Relaxed structures: Pna21 CdP2(100) on R-3 BaSnF6(10-10)

2 cells of CdP2(100) on 1 of BaSnF6(10-10), with [011] along [0001]; the film is strained by +0.1% and −4.2% in the plane and +2.1% along its normal. The learned potential PET-MAD placed the film on the substrate, for up to three pairs of terminations. DFT then relaxed up to 6 Å on each side of the interface, with the rest of the substrate held and the rest of the film rigid, and the same atoms of each slab alone.

The interface (9 Ba, 16 Cd, 54 F, 32 P and 9 Sn atoms), relaxed in r2SCAN+rVV10:
120
Lattice="7.3183 0 0 0 7.32 0 0 0 53.76" pbc="T T F"
F 4.751 7.032 7.05
F 0.139 1.068 7.406
F 0.073 5.905 8.126
Sn 6.116 0.057 8.427
Ba 2.408 7.28 8.636
F 4.872 1.552 8.906
F 7.182 3.288 9.231
F 2.455 4.726 9.456
F 4.919 6.193 9.533
F 7.251 0.455 10.029
F 2.405 2.183 10.107
Sn 1.196 3.681 10.593
Ba 4.909 3.658 10.672
F 0.045 5.209 11.081
F 2.436 6.918 11.3
F 4.852 1.095 11.681
F 0.043 2.609 11.802
F 2.478 4.051 12.058
F 4.881 5.833 12.385
Sn 3.655 0.002 12.808
Ba 7.302 0.028 12.75
F 2.428 1.502 13.185
F 4.867 3.245 13.415
F 0.012 4.747 13.803
F 2.428 6.233 13.904
F 4.891 0.415 14.292
F 0.012 2.158 14.522
Ba 2.439 3.66 14.91
Sn 6.099 3.66 14.91
F 4.867 5.162 15.298
F 7.307 6.905 15.529
F 2.451 1.087 15.916
F 4.867 2.573 16.017
F 0.012 4.075 16.405
F 2.451 5.818 16.635
Sn 1.22 0 17.023
Ba 4.879 0 17.023
F 7.307 1.502 17.411
F 2.428 3.245 17.642
F 4.891 4.747 18.029
F 7.307 6.233 18.13
F 2.451 0.415 18.518
F 4.891 2.158 18.748
Ba 0 3.66 19.136
Sn 3.659 3.66 19.136
F 2.428 5.162 19.524
F 4.867 6.905 19.755
F 0.012 1.087 20.143
F 2.428 2.573 20.243
F 4.891 4.075 20.631
F 7.311 5.815 20.869
Sn 6.098 0.005 21.238
Ba 2.439 7.291 21.267
F 4.882 1.5 21.648
F 7.304 3.253 21.989
F 2.408 4.697 22.238
F 4.88 6.238 22.346
F 7.31 0.392 22.749
F 2.432 2.092 22.961
Ba 4.887 3.68 23.351
Sn 1.275 3.611 23.451
F 0.07 5.106 23.956
F 2.49 6.851 23.957
F 4.887 1.183 24.489
F 0.042 2.556 24.599
F 2.618 4.014 24.799
F 4.947 5.829 25.033
Ba 0.052 7.316 25.476
Sn 3.668 7.292 25.485
F 2.365 1.387 25.876
F 2.507 6.172 26.597
F 4.94 0.247 26.974
P 4.1 3.549 28.739
Cd 3.996 6.09 28.833
P 0.348 7.219 28.826
Cd 0.345 2.439 28.98
P 2.369 3.394 30.114
P 2.094 7.122 30.113
P 5.736 3.466 30.154
P 5.941 7.023 30.193
P 2.548 1.592 31.32
P 6.244 5.234 31.366
Cd 1.48 5.233 31.729
Cd 5.093 1.577 31.758
Cd 1.47 1.566 33.621
Cd 5.129 5.226 33.621
P 6.235 1.571 34.015
P 2.575 5.231 34.015
P 5.893 3.339 35.19
P 2.116 3.458 35.229
P 2.233 6.999 35.19
P 5.776 7.118 35.229
P 4.008 0.123 36.407
P 0.349 3.783 36.407
Cd 4.009 2.687 36.796
Cd 0.35 6.347 36.796
Cd 0.347 2.681 38.687
Cd 4.006 6.341 38.687
P 0.347 0.121 39.076
P 4.006 3.781 39.076
P 2.232 3.333 40.294
P 5.775 3.458 40.253
P 5.891 6.993 40.294
P 2.116 7.118 40.253
P 2.58 1.567 41.469
P 6.239 5.227 41.469
Cd 5.135 1.561 41.859
Cd 1.475 5.221 41.859
Cd 1.45 1.579 43.714
Cd 5.109 5.239 43.714
P 6.233 1.577 44.118
P 2.574 5.237 44.118
P 5.969 3.381 45.285
P 2.025 3.485 45.324
P 2.31 7.041 45.285
P 5.684 7.145 45.324
Cd 3.959 2.441 46.469
Cd 0.3 6.101 46.469
P 0.347 3.576 46.691
P 4.007 7.236 46.691

The strained slab of Pna21 CdP2(100) alone (16 Cd and 32 P atoms), relaxed in r2SCAN+rVV10:
48
Lattice="7.3183 0 0 0 7.32 0 0 0 32" pbc="T T F"
P 4.1 3.48 7.021
P 0.441 7.14 7.021
Cd 0.377 2.342 7.239
Cd 4.036 6.002 7.239
P 2.382 3.318 8.415
P 5.774 3.404 8.401
P 6.041 6.978 8.415
P 2.115 7.064 8.401
P 2.616 1.52 9.607
P 6.276 5.18 9.607
Cd 5.163 1.51 10.011
Cd 1.504 5.17 10.011
Cd 1.528 1.496 11.88
Cd 5.188 5.156 11.88
P 6.293 1.501 12.274
P 2.634 5.161 12.274
P 5.951 3.269 13.449
P 2.291 6.929 13.449
P 2.175 3.388 13.488
P 5.834 7.048 13.488
P 4.066 0.053 14.666
P 0.407 3.713 14.666
Cd 4.067 2.617 15.055
Cd 0.408 6.277 15.055
Cd 0.405 2.611 16.946
Cd 4.064 6.271 16.946
P 0.405 0.051 17.335
P 4.064 3.711 17.335
P 5.833 3.388 18.512
P 2.174 7.048 18.512
P 2.29 3.263 18.552
P 5.949 6.923 18.552
P 2.638 1.498 19.728
P 6.298 5.157 19.728
Cd 5.193 1.491 20.118
Cd 1.533 5.151 20.118
Cd 1.508 1.509 21.973
Cd 5.167 5.169 21.973
P 6.291 1.507 22.377
P 2.632 5.167 22.377
P 6.027 3.312 23.544
P 2.368 6.971 23.544
P 2.083 3.415 23.583
P 5.742 7.075 23.583
Cd 4.017 2.371 24.728
Cd 0.358 6.031 24.728
P 0.406 3.506 24.95
P 4.065 7.166 24.95
